Relaxed surfaces of W3MoS8 (P-6m2)

Miller indices refer to the conventional cell with roughly a = 3.2 Å, c = 28.1 Å. A slab's termination, or an adsorbate's site, needn't be the most stable one. Unless it was free, the lattice is the bulk crystal's, which may come from another functional.

A (0001) slab (1 Mo, 8 S and 3 W atoms), relaxed in r2SCAN+rVV10 with the first 6 atoms held:
12
Lattice="3.1179 0 0 -1.5589 2.7001 0 0 0 35.7396" pbc="T T F"
S 0 1.8 13.339
Mo 0 0 14.887
S 0 1.8 16.435
S 0 0 19.28
W 0 1.8 20.842
S 0 0 22.404
S 0 0 7.053
W 0 1.8 8.633
S 0 0 10.213
S 0 1.8 25.538
W 0 0 27.119
S 0 1.8 28.699

A (0001) slab (2 Mo, 16 S and 6 W atoms), relaxed in r2SCAN+rVV10 with the first 12 atoms held:
24
Lattice="3.1179 0 0 -1.5589 2.7001 0 0 0 59.5782" pbc="T T F"
S 0 1.8 19.277
W 0 0 20.839
S 0 1.8 22.401
S 0 0 25.243
W 0 1.8 26.805
S 0 0 28.367
S 0 1.8 31.212
Mo 0 0 32.76
S 0 1.8 34.308
S 0 0 37.153
W 0 1.8 38.715
S 0 0 40.277
S 0 1.8 6.688
Mo 0 0 8.262
S 0 1.8 9.836
S 0 0 12.974
W 0 1.8 14.555
S 0 0 16.137
S 0 1.8 43.405
W 0 0 44.986
S 0 1.8 46.567
S 0 0 49.701
W 0 1.8 51.282
S 0 0 52.862
